Relaxed surfaces of In3Ti3AgPd2Li2 (Imm2)

Miller indices refer to the conventional cell with roughly a = 4.4 Å, b = 13.2 Å, c = 6.3 Å. A slab's termination, or an adsorbate's site, needn't be the most stable one. Unless it was free, the lattice is the bulk crystal's, which may come from another functional.

A (011) slab (4 Ag, 12 In, 8 Li, 8 Pd and 12 Ti atoms), relaxed in r2SCAN with the first 18 atoms held:
44
Lattice="7.7326 0 0 -2.5568 8.5173 0 0 0 26.2266" pbc="T T F"
Pd 0.042 0.012 11.238
Pd -1.237 4.271 11.238
In 2.652 0.796 11.606
In 1.374 5.055 11.606
Li 5.239 1.573 12.161
Li 3.961 5.831 12.161
Ti 0.089 2.348 12.554
Ti -1.189 6.607 12.554
Ag 2.703 3.133 13.113
Ag 1.425 7.391 13.113
In 5.265 3.902 13.664
In 3.987 8.16 13.664
Li 1.442 0.433 14.057
Li 0.163 4.691 14.057
Ti 4.082 1.225 14.729
Ti 2.804 5.484 14.729
Pd 6.656 1.998 15.017
Pd 5.377 6.257 15.017
Ag 0.001 2.377 7.123
Li 5.276 3.886 7.823
Li 3.292 8.101 7.813
In 2.609 3.063 7.918
In 0.467 7.047 8.623
Ti 1.259 0.843 9.07
Ti 0.347 4.204 9.118
Pd 3.887 1.072 9.292
Pd 2.729 5.494 9.298
In 5.414 6.291 9.589
In 6.414 1.919 9.698
Ti 3.957 3.518 10.488
Ti 2.754 7.761 10.58
In 1.442 2.763 15.613
In 0.16 6.997 15.613
Ti 0.279 0.086 16.465
Ti 4.075 3.552 16.452
Ti 2.747 7.775 16.511
Ti -1 4.335 16.581
Pd 3.007 0.893 16.914
Pd 1.73 5.164 16.922
In 5.794 1.792 17.731
In 4.561 5.953 17.747
Li 1.28 2.467 18.456
Li -0.154 7.153 18.464
Ag 5.025 8.477 18.981

A (110) slab (6 Ag, 18 In, 12 Li, 12 Pd and 18 Ti atoms), relaxed in r2SCAN:
66
Lattice="6.3878 0 0 0 14.0843 0 0 0 27.357" pbc="T T F"
Li 4.5 8.295 7.541
Li 1.379 1.42 7.564
In 5.315 13.53 8.233
Pd 4.985 2.118 8.293
In 0.227 4.181 8.442
Pd 1.852 9.055 8.359
In 3.466 11.213 8.526
Ti 3.172 4.124 8.767
Ti 0.042 10.983 8.839
Ti 1.748 6.377 9.216
Ag 4.822 6.19 9.375
Ag 1.606 13.162 9.426
In 3.2 1.267 10.067
Ti 0.109 1.405 10.135
In 6.372 8.357 10.145
Ti 3.384 8.463 10.225
Pd 1.733 3.513 10.802
Li 4.923 3.485 10.793
Pd 4.942 10.536 10.891
Li 1.769 10.571 10.875
Ti 0.29 5.625 11.509
Ti 3.485 12.679 11.546
In 3.274 5.622 11.615
In 0.014 12.697 11.617
Pd 1.74 7.823 12.238
Li 1.72 0.658 12.299
Pd 4.869 0.818 12.27
Li 4.924 7.709 12.364
Ti 3.219 2.822 12.968
In 0.174 2.869 12.974
Ti 0.044 9.872 12.982
In 3.381 9.922 13.02
Ag 4.915 4.925 13.691
Ag 1.721 11.99 13.666
In 0.187 6.994 14.337
Ti 0.025 0.009 14.389
Ti 3.238 7.043 14.375
In 3.368 14.047 14.383
Li 1.73 9.206 14.993
Pd 1.675 2.013 15.087
Li 4.914 2.173 15.058
Pd 4.934 9.092 15.12
In 3.207 4.219 15.74
In 0.08 11.294 15.742
Ti 0.291 4.236 15.811
Ti 3.484 11.29 15.848
Li 4.962 6.344 16.482
Pd 1.748 6.379 16.466
Li 1.729 13.43 16.564
Pd 4.927 13.403 16.555
Ti 0.19 8.453 17.132
Ti 3.303 1.426 17.222
In 3.178 8.558 17.212
In 0.007 1.564 17.29
Ag 4.8 3.753 17.931
Ag 1.628 10.726 17.982
Ti 4.942 10.538 18.141
Ti 3.236 5.932 18.518
Ti 6.365 12.791 18.59
In 0.272 5.703 18.831
In 3.421 12.734 18.915
Pd 5.046 7.861 18.998
Pd 1.791 0.713 19.064
In 2.121 3.385 19.124
Li 4.573 1.411 19.793
Li 1.306 8.62 19.816

A (011) slab (2 Ag, 6 In, 4 Li, 4 Pd and 6 Ti atoms), relaxed in r2SCAN with the first 10 atoms held:
22
Lattice="4.4464 0 0 2.2232 7.4061 0 0 0 25.676" pbc="T T F"
Pd 2.223 4.695 10.687
In 4.446 0.014 11.056
Li 4.446 2.715 11.611
Ti 4.446 5.412 12.004
Ag 2.223 0.735 12.563
In 2.223 3.41 13.113
Li 2.223 6.156 13.506
Ti 4.446 1.507 14.178
Pd 4.446 4.194 14.466
In 4.446 6.889 14.99
Li 2.218 2.871 7.297
In 2.223 0.071 7.916
Ti 2.222 5.912 8.498
Pd 4.446 1.38 8.767
In 4.446 4.093 9.01
Ti 2.223 2.131 10.039
Ti 2.223 2.166 15.941
Ti 2.224 4.971 15.891
Pd 4.447 0.376 16.38
In 4.447 3.384 17.2
Li 4.446 6.63 17.882
Ag 2.224 4.899 18.434

A (010) slab (4 Ag, 12 In, 8 Li, 8 Pd and 12 Ti atoms), relaxed in r2SCAN:
44
Lattice="4.4464 0 0 0 12.7756 0 0 0 25.983" pbc="T T F"
Li 4.446 7.945 6.055
In 2.222 9.408 7.14
Li 4.446 1.692 7.206
In 2.222 3.702 7.497
Pd 4.446 5.232 7.456
Ti 2.222 6.531 7.622
Pd 4.446 11.064 7.641
Ti 2.222 11.362 9.273
Ag 2.222 1.793 9.488
Ti 4.446 3.59 9.5
In 4.446 0.25 9.621
Ti 4.446 9.724 9.623
In 4.446 6.564 9.728
Ag 2.222 8.199 9.749
In 2.222 3.404 11.734
Ti 2.222 0.132 11.816
Li 4.446 1.82 11.816
Pd 4.446 11.402 11.848
Ti 2.222 6.46 11.859
Li 4.446 8.166 11.928
In 2.222 9.829 11.926
Pd 4.446 4.958 11.954
Pd 2.222 1.784 13.974
Li 2.222 4.901 14.025
In 4.446 0.231 14.129
Ti 4.446 3.263 14.072
In 4.446 6.617 14.111
Pd 2.222 8.197 14.139
Li 2.222 11.458 14.144
Ti 4.446 9.715 14.172
In 2.222 3.353 16.235
Ag 4.446 4.974 16.249
In 2.222 9.856 16.338
Ti 2.222 0.406 16.435
Ti 2.222 6.503 16.357
Ag 4.446 11.412 16.416
Ti 4.446 8.185 16.702
Pd 2.222 7.883 18.313
In 4.446 0.504 18.441
Ti 4.446 3.327 18.368
Pd 2.222 2.025 18.509
In 4.446 6.221 18.831
Li 2.222 11.302 18.755
Li 2.222 4.766 19.916

A (001) slab (4 Ag, 12 In, 8 Li, 8 Pd and 12 Ti atoms), relaxed in r2SCAN with the first 16 atoms held:
44
Lattice="4.4464 0 0 0 13.3641 0 0 0 27.3487" pbc="T T F"
Pd 0 2.3 12.103
Li 2.223 4.485 12.083
Ag 0 6.682 12.087
Li 2.223 8.879 12.083
Pd 0 11.064 12.103
In 0 0 13.611
Ti 2.223 2.221 13.6
Ti 2.223 11.143 13.6
In 0 4.506 13.738
In 0 8.858 13.738
Ti 2.223 6.682 13.878
Ag 2.223 0 15.281
Li 0 2.197 15.277
Pd 2.223 4.382 15.297
Pd 2.223 8.983 15.297
Li 0 11.167 15.277
Ti 2.223 6.682 7.272
In 0 5.023 7.536
In 0 8.341 7.536
Li 0 2.061 8.368
Li 0 11.303 8.368
Ag 2.223 0 8.897
Pd 2.223 4.43 8.932
Pd 2.223 8.934 8.932
Ti 0 4.34 10.417
In 2.223 6.682 10.383
Ti 0 9.024 10.417
In 2.223 2.199 10.49
In 2.223 11.165 10.49
Ti 0 0 10.698
Ti 0 4.527 16.824
Ti 0 8.837 16.824
In 2.223 2.273 16.863
In 2.223 6.682 16.868
In 2.223 11.091 16.863
Ti 0 0 17.566
Pd 0 2.537 18.528
Pd 0 10.827 18.528
Ag 0 6.682 18.557
Li 2.223 4.471 19.032
Li 2.223 8.894 19.032
Ti 2.223 1.317 19.407
Ti 2.223 12.047 19.407
In 0 0 20.515

A (001) slab (4 Ag, 12 In, 8 Li, 8 Pd and 12 Ti atoms), relaxed in r2SCAN with the first 16 atoms held:
44
Lattice="4.4464 0 0 0 13.3641 0 0 0 27.3487" pbc="T T F"
Pd 0 2.3 12.103
Li 2.223 4.485 12.083
Ag 0 6.682 12.087
Li 2.223 8.879 12.083
Pd 0 11.064 12.103
In 0 0 13.611
Ti 2.223 2.221 13.6
Ti 2.223 11.143 13.6
In 0 4.506 13.738
In 0 8.858 13.738
Ti 2.223 6.682 13.878
Ag 2.223 0 15.281
Li 0 2.197 15.277
Pd 2.223 4.382 15.297
Pd 2.223 8.983 15.297
Li 0 11.167 15.277
Ti 2.223 6.682 7.373
In 0 4.989 7.487
In 0 8.375 7.487
Li 0 2.028 8.371
Li 0 11.336 8.371
Ag 2.223 0 8.899
Pd 2.223 4.451 8.93
Pd 2.223 8.913 8.93
Ti 0 4.343 10.405
In 2.223 6.682 10.416
Ti 0 9.021 10.405
In 2.223 2.203 10.485
In 2.223 11.161 10.485
Ti 0 0 10.695
Ti 0 4.542 16.817
Ti 0 8.822 16.817
In 2.223 2.269 16.864
In 2.223 6.682 16.878
In 2.223 11.096 16.864
Ti 0 0 17.565
Pd 0 2.533 18.523
Pd 0 10.831 18.523
Ag 0 6.682 18.562
Li 2.223 4.478 19.024
Li 2.223 8.886 19.024
Ti 2.223 1.321 19.419
Ti 2.223 12.043 19.419
In 0 0 20.519
